Relaxed structures: Sr0.5Pb0.5HfO3/BaSnO3 on BaSnO3(001)

Each layer is strained to the substrate's lattice, and an alloy is one ordered cell. In a superlattice, the layers' middles were held while the interfaces relaxed.

Bulk Sr0.5Pb0.5HfO3, strained in its (001) plane, started from a⁻a⁻c⁺ tilts (Sr0.5Pb0.5HfO3), relaxed in r2SCAN:
{"group": "P2_1/m", "cell": {"a": 5.842, "b": 8.145, "c": 5.842, "beta": 90.0}, "sites": [["Hf", "2a", 0, 0, 0], ["Hf", "2d", 0.5, 0, 0.5], ["O", "2e", 0.0712, 0.75, 0.0088], ["O", "2e", 0.4319, 0.75, 0.5089], ["O", "4f", 0.2299, 0.0408, 0.2704], ["O", "4f", 0.2774, 0.0347, 0.7771], ["Pb", "2e", 0.0139, 0.25, 0.5098], ["Sr", "2e", 0.496, 0.25, 0.0198]]}

Bulk Sr0.5Pb0.5HfO3, strained in its (001) plane, started from a⁻a⁻c⁻ tilts (Sr0.5Pb0.5HfO3), relaxed in r2SCAN:
{"group": "P2/c", "cell": {"a": 5.842, "b": 5.842, "c": 8.133, "beta": 90.0}, "sites": [["Hf", "2c", 0, 0.5, 0], ["Hf", "2d", 0.5, 0, 0], ["O", "2e", 0, 0.4295, 0.75], ["O", "2f", 0.5, 0.0755, 0.75], ["O", "4g", 0.2532, 0.2534, 0.0412], ["O", "4g", 0.2534, 0.2535, 0.4588], ["Pb", "2e", 0, 0.0209, 0.25], ["Sr", "2f", 0.5, 0.4943, 0.25]]}

A superlattice of the two layers (11 Ba, 13 Hf, 72 O, 6 Pb, 11 Sn and 7 Sr atoms), relaxed in r2SCAN:
120
Lattice="5.842 0 0 0 5.842 0 0 0 49.1945" pbc="T T T"
Sn 5.825 0.018 -0.002
O 4.351 1.42 0.124
O 4.4 4.367 0.156
O 0.126 0.009 2.074
O 2.812 2.918 2.084
Ba 5.837 2.921 2.087
Ba 2.926 5.838 2.095
Sn 0.01 0 4.137
O 4.385 1.461 4.089
Sn 2.912 2.92 4.138
O 4.384 4.382 4.086
O 1.462 1.457 4.193
O 1.457 4.379 4.186
Ba 2.923 -0.001 6.203
O 2.955 2.923 6.201
Ba 5.84 2.921 6.202
O 5.809 5.84 6.202
Sn 0 0 8.263
O 1.46 1.461 8.263
O 4.381 1.46 8.263
Sn 2.921 2.921 8.263
O 1.461 4.382 8.263
O 4.382 4.381 8.263
O 0 0 10.328
Ba 2.921 0 10.328
Ba 0 2.921 10.328
O 2.921 2.921 10.328
Sn 0 0 12.394
O 1.46 1.461 12.394
O 4.381 1.46 12.394
Sn 2.921 2.921 12.394
O 1.461 4.382 12.394
O 4.382 4.381 12.394
O 0 0 14.46
Ba 2.921 0 14.46
Ba 0 2.921 14.46
O 2.921 2.921 14.46
Sn 0.007 0 16.524
O 1.455 1.467 16.498
Sn 2.914 2.923 16.524
O 1.464 4.386 16.491
O 4.379 1.459 16.558
O 4.387 4.377 16.553
Ba 2.923 0.003 18.591
O 2.832 2.929 18.589
Ba 5.84 2.925 18.577
O 0.087 5.833 18.588
O 4.404 1.48 20.544
O 4.356 4.413 20.576
Sn 5.835 0.004 20.653
Sn 2.936 2.923 20.651
O 1.506 1.419 20.77
O 1.472 4.392 20.778
Sr 2.938 0.038 22.637
O 5.604 0.002 22.689
Ba 0.014 2.946 22.668
O 3.1 2.867 22.683
O 1.655 4.548 24.494
O 1.366 1.557 24.596
Hf 0.034 0.02 24.75
Hf 2.911 2.907 24.753
O 4.223 1.272 24.924
O 4.55 4.218 24.957
Sr 2.935 5.753 26.744
O 2.593 3.041 26.789
Pb 5.812 3.116 26.788
O 0.363 5.666 26.797
O 4.496 4.251 28.537
O 4.191 1.268 28.567
Hf 5.823 0.042 28.841
Hf 2.926 2.921 28.835
O 1.36 1.544 29.111
O 1.578 4.494 29.143
Sr 2.89 0.121 30.857
O 3.318 2.871 30.868
Pb 0.079 3.082 30.854
O 5.424 5.726 30.868
O 1.343 1.579 32.571
O 1.621 4.54 32.621
Hf 0 0 32.904
Hf 2.921 2.921 32.904
O 4.221 1.302 33.187
O 4.499 4.263 33.237
O 0.416 0.052 34.94
Pb 5.761 2.864 34.94
O 2.523 2.973 34.94
Sr 2.945 5.726 34.94
O 4.499 4.263 36.644
O 4.221 1.302 36.694
Hf 0 0 36.977
Hf 2.921 2.921 36.977
O 1.343 1.579 37.309
O 1.621 4.54 37.26
Sr 2.897 0.116 39.013
O 3.319 2.869 39.013
Pb 0.081 2.978 39.013
O 5.426 5.79 39.013
O 1.354 1.554 40.737
O 1.591 4.508 40.744
Hf 5.83 0.03 41.035
Hf 2.922 2.919 41.046
O 4.199 1.277 41.314
O 4.491 4.262 41.361
O 2.568 3.011 43.084
Pb 5.785 3.112 43.095
O 0.387 5.704 43.085
Sr 2.94 5.74 43.102
O 4.203 1.262 44.905
O 4.525 4.229 44.854
Hf 0.013 0.054 45.118
Hf 2.899 2.904 45.122
O 1.387 1.524 45.392
O 1.606 4.509 45.397
Sr 2.904 0.057 47.189
O 3.252 2.935 47.159
Pb 5.801 3.179 47.178
O 5.506 5.67 47.16
O 1.471 1.433 49.035
O 1.467 4.406 49.029
Hf 2.937 2.916 49.185
